Relaxed structures: CdTe/CdSe on CdSe0.5Te0.5(001)

Each layer is strained to the substrate's lattice, and an alloy is one quasirandom cell.

A superlattice of the two layers (12 Cd, 6 Se and 6 Te atoms), relaxed in r2SCAN:
24
Lattice="4.4703 0 0 0 4.4703 0 0 0 37.7694" pbc="T T T"
Cd 0 0 0.807
Te 2.235 0 2.501
Cd 2.235 2.235 4.2
Te 0 2.235 5.902
Cd 0 0 7.603
Te 2.235 0 9.303
Cd 2.235 2.235 11.002
Te 0 2.235 12.7
Cd 0 0 14.397
Te 2.235 0 16.093
Cd 2.235 2.235 17.789
Te 0 2.235 19.48
Cd 0 0 21.173
Se 2.235 0 22.631
Cd 2.235 2.235 24.079
Se 0 2.235 25.521
Cd 0 0 26.966
Se 2.235 0 28.412
Cd 2.235 2.235 29.859
Se 0 2.235 31.306
Cd 0 0 32.756
Se 2.235 0 34.206
Cd 2.235 2.235 35.657
Se 0 2.235 37.112
